Relaxed structures: Pm-3m LaPb3(110) on Fd-3m C(110)

1 cell of LaPb3(110) on 4 of C(110), with [001] along [1-10]; the film is strained by +2.3% and +2.3% in the plane and −1.6% along its normal. The learned potential PET-MAD placed the film on the substrate, for up to three pairs of terminations. DFT then relaxed up to 6 Å on each side of the interface, with the rest of the substrate held and the rest of the film rigid, and the same atoms of each slab alone.

The interface (88 C, 8 H, 4 La and 12 Pb atoms), relaxed in r2SCAN+rVV10:
112
Lattice="5.0329 0 0 0 7.1176 0 0 0 40.32" pbc="T T F"
H 2.515 1.197 6.583
H 5.032 1.197 6.583
H 1.258 3.25 6.584
H 3.774 3.25 6.584
H 2.515 4.755 6.583
H 5.032 4.755 6.583
H 1.258 6.809 6.584
H 3.774 6.809 6.584
C 0 1.797 7.495
C 2.516 1.797 7.495
C 1.258 2.65 7.495
C 3.775 2.65 7.495
C 0 5.356 7.495
C 2.516 5.356 7.495
C 1.258 6.209 7.495
C 3.775 6.209 7.495
C 1.258 0.003 8.723
C 3.774 0.003 8.723
C 0 0.886 8.724
C 2.516 0.886 8.724
C 1.258 3.561 8.723
C 3.774 3.561 8.723
C 0 4.444 8.724
C 2.516 4.444 8.724
C 0 1.778 9.979
C 2.517 1.778 9.979
C 1.258 2.669 9.979
C 3.774 2.669 9.979
C 0 5.337 9.979
C 2.517 5.337 9.979
C 1.258 6.228 9.979
C 3.774 6.228 9.979
C 1.258 0 11.234
C 3.775 0 11.234
C 0 0.89 11.234
C 2.517 0.89 11.234
C 1.258 3.559 11.234
C 3.775 3.559 11.234
C 0 4.449 11.234
C 2.517 4.449 11.234
C 0 1.779 12.492
C 2.517 1.779 12.492
C 1.258 2.669 12.492
C 3.775 2.669 12.492
C 0 5.338 12.492
C 2.517 5.338 12.492
C 1.258 6.228 12.492
C 3.775 6.228 12.492
C 1.258 0 13.75
C 3.775 0 13.75
C 0 0.89 13.75
C 2.517 0.89 13.75
C 1.258 3.559 13.75
C 3.775 3.559 13.75
C 0 4.449 13.75
C 2.517 4.449 13.75
C 0 1.779 15.008
C 2.517 1.779 15.008
C 1.258 2.669 15.008
C 3.775 2.669 15.008
C 0 5.338 15.008
C 2.517 5.338 15.008
C 1.258 6.228 15.008
C 3.775 6.228 15.008
C 1.258 0 16.267
C 3.775 0 16.267
C 0 0.89 16.267
C 2.517 0.89 16.267
C 1.258 3.559 16.267
C 3.775 3.559 16.267
C 0 4.449 16.267
C 2.517 4.449 16.267
C 2.513 1.786 17.524
C 5.029 1.783 17.516
C 1.258 2.67 17.531
C 3.768 2.67 17.531
C 2.516 5.343 17.526
C 5.029 5.333 17.526
C 1.259 6.221 17.521
C 3.77 6.225 17.524
C 1.255 0.012 18.779
C 3.775 0.016 18.782
C 0 0.866 18.76
C 2.514 0.872 18.807
C 1.258 3.571 18.811
C 3.776 3.573 18.81
C 0.001 4.429 18.804
C 2.516 4.422 18.838
C 0 1.773 19.942
C 2.518 1.877 19.942
C 2.517 5.484 19.92
C 1.239 2.578 20.014
C 3.797 2.58 20.014
C 0 5.387 19.974
C 1.256 6.193 19.988
C 3.777 6.193 19.989
Pb 0 3.809 21.829
La 0 0.174 21.993
Pb 2.517 5.391 23.579
Pb 2.516 1.837 23.699
La 0 3.698 25.236
Pb 5.032 0.155 25.378
Pb 2.515 1.875 27.023
Pb 2.516 5.446 27.018
La 5.032 0.101 28.735
Pb 5.032 3.66 28.733
Pb 2.518 5.451 30.449
Pb 2.523 1.875 30.453
La 0.001 3.667 32.074
Pb 5.03 0.104 32.379
Pb 2.516 5.559 33.748
Pb 2.512 1.761 33.757

The strained slab of Pm-3m LaPb3(110) alone (4 La and 12 Pb atoms), relaxed in r2SCAN+rVV10:
16
Lattice="5.0329 0 0 0 7.1176 0 0 0 25.6" pbc="T T F"
Pb 5.029 3.837 6.887
La 5.021 0.278 7.296
Pb 2.505 2.198 8.512
Pb 2.506 5.469 8.512
La 5.023 3.825 10.403
Pb 5.027 0.268 10.467
Pb 2.508 2.037 12.046
Pb 2.509 5.607 12.041
La 5.025 0.262 13.758
Pb 5.024 3.821 13.756
Pb 2.515 2.036 15.476
Pb 2.511 5.612 15.472
La 5.026 3.828 17.097
Pb 5.023 0.265 17.402
Pb 2.505 1.922 18.78
Pb 2.509 5.72 18.771

The interface (88 C, 8 H, 4 La and 12 Pb atoms), relaxed in r2SCAN+rVV10:
112
Lattice="5.0329 0 0 0 7.1176 0 0 0 40.32" pbc="T T F"
H 2.515 1.197 6.611
H 5.032 1.197 6.611
H 1.258 3.25 6.611
H 3.774 3.25 6.611
H 2.515 4.755 6.611
H 5.032 4.755 6.611
H 1.258 6.809 6.611
H 3.774 6.809 6.611
C 0 1.797 7.522
C 2.516 1.797 7.522
C 1.258 2.65 7.522
C 3.775 2.65 7.522
C 0 5.356 7.522
C 2.516 5.356 7.522
C 1.258 6.209 7.522
C 3.775 6.209 7.522
C 1.258 0.003 8.751
C 3.774 0.003 8.751
C 0 0.886 8.751
C 2.516 0.886 8.751
C 1.258 3.561 8.751
C 3.774 3.561 8.751
C 0 4.444 8.751
C 2.516 4.444 8.751
C 0 1.778 10.007
C 2.517 1.778 10.007
C 1.258 2.669 10.007
C 3.774 2.669 10.007
C 0 5.337 10.007
C 2.517 5.337 10.007
C 1.258 6.228 10.007
C 3.774 6.228 10.007
C 1.258 0 11.261
C 3.775 0 11.261
C 0 0.89 11.261
C 2.517 0.89 11.261
C 1.258 3.559 11.261
C 3.775 3.559 11.261
C 0 4.449 11.261
C 2.517 4.449 11.261
C 0 1.779 12.519
C 2.517 1.779 12.519
C 1.258 2.669 12.519
C 3.775 2.669 12.519
C 0 5.338 12.519
C 2.517 5.338 12.519
C 1.258 6.228 12.519
C 3.775 6.228 12.519
C 1.258 0 13.778
C 3.775 0 13.778
C 0 0.89 13.778
C 2.517 0.89 13.778
C 1.258 3.559 13.778
C 3.775 3.559 13.778
C 0 4.449 13.778
C 2.517 4.449 13.778
C 0 1.779 15.036
C 2.517 1.779 15.036
C 1.258 2.669 15.036
C 3.775 2.669 15.036
C 0 5.338 15.036
C 2.517 5.338 15.036
C 1.258 6.228 15.036
C 3.775 6.228 15.036
C 1.258 0 16.294
C 3.775 0 16.294
C 0 0.89 16.294
C 2.517 0.89 16.294
C 1.258 3.559 16.294
C 3.775 3.559 16.294
C 0 4.449 16.294
C 2.517 4.449 16.294
C 1.256 2.661 17.539
C 1.257 6.227 17.534
C 2.521 1.778 17.556
C 5.026 1.776 17.555
C 3.774 2.663 17.562
C 2.517 5.333 17.552
C 5.029 5.335 17.551
C 3.773 6.219 17.556
C 1.254 0.014 18.777
C 2.515 0.877 18.827
C 5.029 0.879 18.826
C 1.256 3.563 18.789
C 2.515 4.424 18.813
C 5.031 4.427 18.812
C 3.772 0.011 18.857
C 3.775 3.565 18.855
C 2.507 1.831 20.037
C 5.031 1.831 20.036
C 1.253 2.646 19.976
C 0.012 5.386 20.011
C 2.506 5.386 20.01
C 3.775 6.1 20.009
C 1.259 6.217 19.952
C 3.769 2.603 20.096
Pb 1.254 0.481 21.729
Pb 1.253 4.171 21.728
La 3.77 2.221 22.759
Pb 3.768 5.845 23.212
Pb 1.247 0.485 25.025
Pb 1.248 3.898 25.07
Pb 3.762 2.219 26.732
La 3.762 5.777 26.733
Pb 1.246 0.446 28.44
Pb 1.245 3.993 28.445
Pb 3.769 5.781 29.994
La 3.756 2.222 30.093
Pb 1.243 0.603 31.998
Pb 1.244 3.861 31.996
La 3.758 5.795 33.169
Pb 3.771 2.233 33.666

The strained slab of Pm-3m LaPb3(110) alone (4 La and 12 Pb atoms), relaxed in r2SCAN+rVV10:
16
Lattice="5.0329 0 0 0 7.1176 0 0 0 25.6" pbc="T T F"
Pb 1.235 0.224 6.834
Pb 1.23 4.152 6.831
Pb 3.75 5.746 8.282
La 3.755 2.186 8.503
Pb 1.239 3.969 10.149
Pb 1.24 0.4 10.151
Pb 3.757 2.183 11.845
La 3.758 5.742 11.847
Pb 1.242 0.41 13.553
Pb 1.24 3.958 13.558
Pb 3.765 5.745 15.107
La 3.751 2.186 15.207
Pb 1.238 0.568 17.112
Pb 1.239 3.825 17.109
La 3.753 5.759 18.283
Pb 3.766 2.198 18.78

The interface (88 C, 8 H, 4 La and 12 Pb atoms), relaxed in r2SCAN+rVV10:
112
Lattice="5.0329 0 0 0 7.1176 0 0 0 43.2" pbc="T T F"
H 2.515 1.197 7.548
H 5.032 1.197 7.548
H 1.258 3.25 7.548
H 3.774 3.25 7.548
H 2.515 4.755 7.548
H 5.032 4.755 7.548
H 1.258 6.809 7.548
H 3.774 6.809 7.548
C 0 1.797 8.459
C 2.516 1.797 8.459
C 1.258 2.65 8.459
C 3.775 2.65 8.459
C 0 5.356 8.459
C 2.516 5.356 8.459
C 1.258 6.209 8.459
C 3.775 6.209 8.459
C 1.258 0.003 9.688
C 3.774 0.003 9.688
C 0 0.886 9.688
C 2.516 0.886 9.688
C 1.258 3.561 9.688
C 3.774 3.561 9.688
C 0 4.444 9.688
C 2.516 4.444 9.688
C 0 1.778 10.944
C 2.517 1.778 10.944
C 1.258 2.669 10.943
C 3.774 2.669 10.943
C 0 5.337 10.944
C 2.517 5.337 10.944
C 1.258 6.228 10.943
C 3.774 6.228 10.943
C 1.258 0 12.198
C 3.775 0 12.198
C 0 0.89 12.198
C 2.517 0.89 12.198
C 1.258 3.559 12.198
C 3.775 3.559 12.198
C 0 4.449 12.198
C 2.517 4.449 12.198
C 0 1.779 13.456
C 2.517 1.779 13.456
C 1.258 2.669 13.456
C 3.775 2.669 13.456
C 0 5.338 13.456
C 2.517 5.338 13.456
C 1.258 6.228 13.456
C 3.775 6.228 13.456
C 1.258 0 14.714
C 3.775 0 14.714
C 0 0.89 14.714
C 2.517 0.89 14.714
C 1.258 3.559 14.714
C 3.775 3.559 14.714
C 0 4.449 14.714
C 2.517 4.449 14.714
C 0 1.779 15.973
C 2.517 1.779 15.973
C 1.258 2.669 15.973
C 3.775 2.669 15.973
C 0 5.338 15.973
C 2.517 5.338 15.973
C 1.258 6.228 15.973
C 3.775 6.228 15.973
C 1.258 0 17.231
C 3.775 0 17.231
C 0 0.89 17.231
C 2.517 0.89 17.231
C 1.258 3.559 17.231
C 3.775 3.559 17.231
C 0 4.449 17.231
C 2.517 4.449 17.231
C 0.004 1.776 18.492
C 2.522 1.78 18.492
C 1.261 2.66 18.481
C 3.782 2.665 18.485
C 0.002 5.341 18.491
C 2.52 5.34 18.491
C 1.262 6.226 18.487
C 3.776 6.22 18.489
C 1.262 3.601 19.747
C 3.78 3.562 19.741
C 0.001 4.431 19.747
C 2.524 4.43 19.746
C 3.78 0.027 19.797
C 0.009 0.865 19.768
C 2.516 0.863 19.765
C 1.262 7.112 19.762
C 0.015 1.872 20.931
C 2.503 1.872 20.928
C 1.259 2.626 20.854
C 3.776 2.624 20.945
C 3.78 6.091 20.88
C 2.534 5.359 20.973
C 5.024 5.357 20.975
C 1.262 6.157 20.954
Pb 1.26 0.594 22.695
La 3.776 4.037 22.975
Pb 3.776 0.192 24.39
Pb 1.258 5.52 25.662
Pb 1.258 2.217 25.776
Pb 3.775 3.941 27.439
La 3.775 0.366 27.666
Pb 1.258 2.18 29.269
Pb 1.257 5.727 29.274
Pb 3.777 0.367 30.918
La 3.769 3.941 30.953
Pb 1.255 2.363 32.718
Pb 1.258 5.743 32.679
La 3.771 0.362 34.206
Pb 3.776 3.854 34.76
Pb 1.254 2.05 35.826

The strained slab of Pm-3m LaPb3(110) alone (4 La and 12 Pb atoms), relaxed in r2SCAN+rVV10:
16
Lattice="5.0329 0 0 0 7.1176 0 0 0 26.88" pbc="T T F"
Pb 1.236 5.873 6.921
Pb 3.752 0.429 8.027
La 3.752 3.935 8.428
Pb 1.236 5.826 10.029
Pb 1.236 2.217 10.055
La 3.753 0.382 11.772
Pb 3.753 3.921 11.759
Pb 1.237 2.21 13.446
Pb 1.235 5.758 13.451
Pb 3.756 0.398 15.095
La 3.747 3.972 15.13
Pb 1.234 2.394 16.895
Pb 1.237 5.773 16.857
La 3.75 0.393 18.383
Pb 3.755 3.884 18.938
Pb 1.233 2.08 20.003
